Relaxed crystal structures

Ca2MnMoO6 (P21/c), relaxed in r2SCAN+U:
{"group": "P2_1/n", "cell": {"a": 5.425, "b": 5.654, "c": 7.765, "beta": 89.75}, "sites": [["Ca", "4e", 0.9852, 0.0582, 0.2472], ["Mn", "2c", 0, 0.5, 0], ["Mo", "2b", 0.5, 0, 0], ["O", "4e", 0.1007, 0.4631, 0.2638], ["O", "4e", 0.6817, 0.2827, 0.0572], ["O", "4e", 0.2128, 0.1869, 0.9521]]}

GaCrMoO6 (P42nm), relaxed in r2SCAN+U:
{"group": "P4_2nm", "cell": {"a": 4.579, "c": 8.869}, "sites": [["Mo", "2a", 0, 0, 0.003], ["Cr", "2a", 0, 0, 0.3372], ["Ga", "2a", 0, 0, 0.6665], ["O", "4c", 0.2999, 0.2999, 0.0023], ["O", "4c", 0.3052, 0.3052, 0.3409], ["O", "4c", 0.3044, 0.3044, 0.6622]]}

NaCrMo2O8 (C2/c), relaxed in r2SCAN+U:
{"group": "C2/c", "cell": {"a": 9.816, "b": 5.23, "c": 13.571, "beta": 90.98}, "sites": [["Na", "4e", 0, 0.9256, 0.25], ["Cr", "4a", 0, 0, 0], ["Mo", "8f", 0.1769, 0.4651, 0.1175], ["O", "8f", 0.1722, 0.5999, 0.2331], ["O", "8f", 0.3488, 0.3974, 0.0833], ["O", "8f", 0.0772, 0.1761, 0.1168], ["O", "8f", 0.1018, 0.6884, 0.0358]]}
